Relaxed structures from a DFT study of a Si dangling bond (backed by two Si and one Ge, a centre of the Pb family) near the interface of SiO2 on Si0.75Ge0.25(001) strained to Si

They can include metastable forms and reference structures, such as a clean host or a free molecule. Learned potentials proposed many of the starting structures, and made any amorphous part.

A reaction's end (FGe20H6O69Si113, net moment 1 μB), relaxed in HSE06:
209
Lattice="10.8886 0 0 0 10.8886 0 0.5327 0.1803 30.2467" pbc="T T T"
O 2.832 8.192 0.177
O 8.335 2.714 0.275
Si 4.421 4.127 0.647
Si 1.674 7.099 0.613
Si 3.95 9.316 0.649
Si 1.297 1.274 0.721
Si 7.259 1.568 0.778
Si 7.475 7.38 0.785
Si 9.163 9.11 0.763
Si 9.451 3.781 0.856
Si 2.834 5.421 1.861
Si 2.832 0.03 1.985
Si 8.335 5.524 1.988
Si 0.111 8.201 1.978
Si 5.598 8.203 1.956
Si 5.691 2.771 2.061
Si 8.304 10.852 2.105
Si 0.063 2.606 2.184
Si 4.223 1.403 3.328
Si 1.52 4.069 3.321
Si 4.22 6.778 3.27
Si 7.01 4.148 3.406
Si 9.715 6.807 3.385
Si 1.483 9.546 3.355
Si 6.868 9.55 3.414
Si 9.627 1.279 3.524
Si 2.89 2.759 4.712
Ge 5.546 5.445 4.75
Si 2.886 8.17 4.659
Si 8.311 8.188 4.712
Si 8.325 2.756 4.781
Ge 0.157 5.408 4.761
Ge 0.135 10.818 4.845
Ge 5.52 10.912 4.789
Ge 1.551 6.83 6.132
Ge 6.959 6.839 6.146
Si 4.169 9.498 6.139
Ge 1.534 1.394 6.151
Ge 6.944 1.408 6.175
Si 4.202 4.075 6.158
Si 9.677 4.057 6.177
Si 9.621 9.475 6.193
Si 5.561 2.755 7.546
Si 2.882 5.442 7.541
Si 8.319 5.426 7.515
Si 5.556 8.194 7.525
Si 11.016 8.15 7.527
Si 2.86 10.869 7.526
Si 8.305 10.883 7.544
Si 0.138 2.724 7.553
Si 4.199 1.376 8.862
Si 9.65 1.368 8.909
Si 1.526 4.065 8.888
Si 6.964 4.08 8.89
Si 4.216 6.83 8.903
Si 9.663 6.787 8.873
Si 1.493 9.509 8.876
Si 6.928 9.532 8.889
Si 8.306 8.158 10.208
Si 2.894 2.731 10.256
Si 8.311 2.743 10.282
Ge 5.586 5.436 10.278
Ge 11.014 5.401 10.262
Si 2.86 8.197 10.265
Ge 5.539 10.908 10.264
Ge 11.011 10.856 10.28
Si 9.613 9.466 11.626
Ge 1.546 1.365 11.668
Ge 6.908 1.413 11.698
Si 4.232 4.058 11.672
Si 9.664 4.06 11.693
Ge 1.524 6.788 11.666
Ge 6.986 6.829 11.686
Si 4.172 9.564 11.67
Si 11.049 2.715 13.029
Si 2.926 5.419 13.044
Si 10.943 8.102 12.996
Si 5.559 8.233 12.982
Si 8.252 10.816 12.967
Si 5.543 2.781 13.146
Si 8.341 5.426 13.083
Si 2.868 10.897 13.124
Si 9.63 1.283 14.237
Si 4.272 6.873 14.347
Si 1.429 9.425 14.304
Si 1.564 4.051 14.382
Si 6.896 9.524 14.395
Si 4.192 1.417 14.542
Si 6.979 4.134 14.487
Si 9.647 6.798 14.482
Si 10.905 10.739 15.579
Si 8.379 2.643 15.668
Si 2.816 8.148 15.682
Ge 11.102 5.409 15.784
Ge 5.772 5.744 15.828
Si 8.253 8.204 15.786
Si 3.026 2.968 15.92
Ge 5.595 10.913 15.873
O 1.075 0.828 16.357
Si 10.082 3.612 16.937
Si 3.981 9.604 17.034
Si 7.306 1.161 17.125
Si 4.206 4.597 17.059
Si 1.819 6.569 17.106
Si 9.405 9.742 17.058
Si 0.813 2.005 17.434
O 2.317 2.622 17.415
Ge 6.913 7.194 17.497
O 3.026 5.595 17.629
O 8.378 10.905 17.619
O 5.018 3.969 18.32
H 9.642 3.989 18.293
O 6.813 2.019 18.422
O 1.086 7.189 18.418
O 9.993 8.955 18.373
Si 5.307 8.601 18.617
O 11.204 1.284 18.797
Si 6.315 3.406 19.087
O 7.538 4.478 19.137
Si 10.618 7.666 19.135
O 9.574 6.418 19.171
Si 7.996 6.03 19.372
O 5.915 9.883 19.459
O 4.77 7.552 19.764
F 2.775 9.829 19.777
H 2.082 10.292 20.216
Si 10.895 1.29 20.37
O 5.834 3.113 20.585
O 11.004 8.153 20.631
O 9.32 1.215 20.744
O 0.675 10.781 20.939
O 4.623 0.815 21.046
O 0.664 2.617 20.963
O 7.751 6.327 20.963
Si 5.609 10.434 20.954
O 3.252 3.004 21.247
Si 4.57 7.696 21.368
Si 4.709 2.372 21.465
Si 10.877 9.435 21.593
O 7.012 10.941 21.559
O 1.583 4.989 21.673
O 3.053 7.279 21.73
Si 8.56 0.282 21.843
Si 1.789 3.374 21.832
O 4.952 9.214 21.799
O 9.312 9.738 21.83
O 5.537 6.703 22.195
Si 7.028 6.134 22.404
Si 2.338 6.104 22.57
O 6.99 4.58 22.876
O 5.21 2.568 22.991
O 0.74 9.186 22.984
O 8.725 0.958 23.289
O 1.556 2.838 23.331
O 3.472 5.277 23.371
O 7.742 6.98 23.59
O 1.348 6.742 23.667
Si 6.205 3.527 23.832
H 1.995 3.259 24.075
Si 0.665 8.106 24.183
O 10.031 7.78 24.523
Si 8.084 1.225 24.739
O 7.205 2.579 24.67
O 5.339 4.375 24.904
Si 3.923 5.136 24.902
Si 8.59 7.243 24.942
O 7.179 10.828 25.173
O 1.387 8.701 25.476
O 2.75 4.224 25.561
O 4.053 6.585 25.58
O 9.321 1.467 25.748
O 8.737 5.845 25.76
O 7.944 8.389 25.895
O 5.434 8.846 25.976
H 2.857 10.645 26.132
Si 6.876 9.577 26.166
O 0.762 2.704 26.407
Si 4.538 7.677 26.671
Si 2.152 9.477 26.667
Si 10.155 2.255 26.876
Si 2.036 3.584 26.862
O 9.36 3.633 27.216
Si 8.976 5.212 27.23
O 3.234 8.416 27.285
O 3.124 2.645 27.59
O 5.304 4.167 27.669
O 6.92 10.201 27.665
O 1.624 4.797 27.831
O 5.39 6.849 27.782
O 1.079 9.976 27.771
O 10.187 6.043 27.942
O 5.368 1.464 28.001
O 10.339 1.2 28.098
O 7.605 5.39 28.058
Si 4.574 2.843 28.268
Si 6.026 5.465 28.342
Si 6.157 0.25 28.741
Si 0.581 5.546 28.805
Si 11.021 10.787 28.8
O 9.928 9.764 29.432
O 1.391 6.739 29.531
H 7.731 7.319 29.598
O 5.116 10.211 29.563
O 7.226 0.953 29.717
O 4.419 3.15 29.85
O 10.915 4.477 29.869
O 5.781 5.379 29.947
H 2.388 2.405 30.007
O 0.973 0.37 30.09

A reaction's end (FGe20H6O69Si113, net moment 1 μB), relaxed in HSE06:
209
Lattice="10.8886 0 0 0 10.8886 0 0.5327 0.1803 30.2467" pbc="T T T"
O 2.819 8.185 0.186
O 8.32 2.709 0.277
Si 4.408 4.115 0.647
Si 1.664 7.088 0.618
Si 1.286 1.258 0.721
Si 3.934 9.308 0.661
Si 7.245 1.563 0.78
Si 7.461 7.371 0.783
Si 9.151 9.101 0.762
Si 9.442 3.77 0.859
Si 2.823 5.411 1.864
Si 2.818 0.023 1.995
Si 8.323 5.517 1.987
Si 0.097 8.192 1.979
Si 5.586 8.193 1.958
Si 5.676 2.763 2.065
Si 8.29 10.843 2.103
Si 0.049 2.59 2.183
Si 4.208 1.398 3.334
Si 1.503 4.059 3.317
Si 4.207 6.77 3.272
Si 6.996 4.143 3.406
Si 9.7 6.801 3.386
Si 1.466 9.539 3.36
Si 6.854 9.543 3.414
Si 9.61 1.269 3.525
Si 2.871 2.757 4.714
Si 2.872 8.163 4.66
Si 8.297 8.182 4.714
Si 8.309 2.749 4.779
Ge 0.143 5.399 4.758
Ge 5.532 5.44 4.752
Ge 0.118 10.812 4.849
Ge 5.506 10.903 4.789
Ge 1.536 6.823 6.129
Ge 6.943 6.836 6.148
Si 4.153 9.493 6.139
Ge 1.512 1.394 6.153
Ge 6.928 1.403 6.173
Si 4.182 4.074 6.159
Si 9.66 4.052 6.174
Si 9.603 9.47 6.196
Si 5.539 2.748 7.539
Si 2.867 5.444 7.546
Si 8.304 5.42 7.513
Si 11.003 8.145 7.523
Si 5.54 8.191 7.528
Si 2.843 10.868 7.521
Si 8.285 10.88 7.547
Si 11.003 2.723 7.559
Si 4.182 1.37 8.86
Si 9.622 1.367 8.916
Si 1.507 4.065 8.889
Si 6.941 4.074 8.878
Si 4.2 6.834 8.911
Si 9.649 6.785 8.867
Si 1.476 9.511 8.869
Si 6.911 9.531 8.895
Si 2.877 2.727 10.249
Si 8.296 8.154 10.205
Si 8.264 2.735 10.284
Ge 5.576 5.431 10.271
Ge 10.999 5.406 10.264
Si 2.851 8.22 10.269
Ge 10.99 10.849 10.273
Ge 5.516 10.905 10.271
Si 9.593 9.468 11.627
Ge 1.53 1.354 11.652
Ge 6.859 1.412 11.725
Si 4.217 4.055 11.659
Si 9.622 4.067 11.667
Ge 1.502 6.817 11.656
Ge 6.974 6.827 11.678
Si 4.156 9.58 11.701
Si 11.007 2.704 12.974
Si 2.923 5.436 13.007
Si 10.934 8.123 13.01
Si 5.557 8.225 12.984
Si 8.219 10.804 12.969
Si 8.329 5.431 13.084
Si 5.48 2.779 13.18
Si 2.837 10.919 13.158
Si 9.614 1.273 14.209
Si 1.514 4.076 14.244
Si 4.277 6.854 14.343
Si 1.418 9.439 14.341
Si 6.898 9.491 14.415
Si 6.958 4.124 14.466
Si 9.659 6.794 14.482
Si 4.105 1.456 14.618
Si 8.365 2.639 15.623
Si 10.906 10.791 15.597
Si 2.82 8.115 15.669
Ge 11.137 5.375 15.758
Ge 5.751 5.698 15.83
Si 8.285 8.197 15.821
Ge 5.585 10.898 15.864
O 1.03 0.985 16.298
Si 3.522 2.479 16.767
Si 10.018 3.653 16.904
Si 7.296 1.19 17.106
Si 1.835 6.537 17.095
Si 4.008 9.527 17.073
Si 9.411 9.782 17.09
Si 4.296 4.596 17.249
Si 0.692 2.049 17.472
Ge 6.969 7.11 17.517
H 4.355 1.57 17.602
O 3.034 5.57 17.642
O 8.344 10.921 17.628
O 2.158 2.686 17.68
F 2.919 10.415 17.872
H 9.531 4.122 18.205
O 6.816 2.138 18.348
O 1.101 7.215 18.377
O 10 8.983 18.395
O 5.223 4.332 18.572
Si 5.379 8.523 18.637
O 11.002 1.225 18.742
Si 10.668 7.71 19.15
Si 6.431 3.462 19.194
O 9.631 6.46 19.245
O 7.72 4.438 19.356
Si 8.074 6.027 19.46
O 5.916 9.843 19.475
O 4.774 7.513 19.782
Si 10.875 1.274 20.347
O 5.917 2.991 20.63
O 11.116 8.199 20.62
O 9.309 1.235 20.797
O 0.697 2.632 20.821
O 7.771 6.4 21.024
Si 5.633 10.389 20.98
O 0.692 10.833 20.958
O 4.627 0.755 21.071
O 3.293 2.988 21.197
Si 4.571 7.651 21.387
Si 4.725 2.319 21.474
O 1.604 4.968 21.618
Si 10.953 9.48 21.588
O 7.037 10.875 21.584
Si 1.807 3.349 21.74
O 3.044 7.262 21.727
O 4.945 9.173 21.805
O 9.366 9.72 21.825
Si 8.587 0.248 21.868
O 5.521 6.655 22.219
Si 7.025 6.128 22.442
Si 2.316 6.079 22.55
O 6.994 4.561 22.877
O 5.188 2.547 23.009
O 0.783 9.197 22.997
O 1.543 2.792 23.23
O 8.724 0.904 23.326
O 3.442 5.261 23.369
O 1.299 6.713 23.624
O 7.69 6.972 23.65
Si 6.196 3.511 23.832
H 1.98 3.192 23.985
Si 0.652 8.09 24.161
O 10.006 7.795 24.485
O 7.197 2.563 24.669
Si 8.068 1.204 24.758
O 5.33 4.372 24.894
Si 3.906 5.12 24.896
Si 8.588 7.247 24.964
O 7.152 10.818 25.199
O 1.368 8.626 25.487
O 2.741 4.199 25.555
O 4.032 6.568 25.58
O 9.294 1.453 25.778
O 8.762 5.849 25.775
O 7.956 8.389 25.932
O 5.433 8.818 25.977
H 2.815 10.61 26.091
Si 6.866 9.561 26.186
O 0.748 2.688 26.397
Si 4.524 7.658 26.67
Si 2.128 9.443 26.654
Si 10.145 2.245 26.888
Si 2.02 3.57 26.853
O 9.361 3.629 27.232
Si 8.972 5.206 27.244
O 3.227 8.408 27.286
O 3.102 2.633 27.595
O 5.288 4.151 27.668
O 6.898 10.182 27.687
O 1.6 4.786 27.818
O 5.371 6.83 27.785
O 1.062 9.956 27.76
O 5.347 1.451 28.003
O 10.169 6.04 27.975
O 10.343 1.196 28.113
O 7.589 5.377 28.052
Si 4.553 2.83 28.269
Si 6.011 5.448 28.34
Si 6.136 0.243 28.75
Si 0.575 5.532 28.812
Si 11.018 10.771 28.799
O 9.919 9.755 29.432
O 1.392 6.722 29.534
H 7.714 7.31 29.597
O 5.094 10.212 29.579
O 7.208 0.952 29.72
O 4.401 3.14 29.852
O 10.92 4.46 29.88
O 5.771 5.363 29.947
H 2.373 2.392 30.009
O 0.979 0.341 30.088
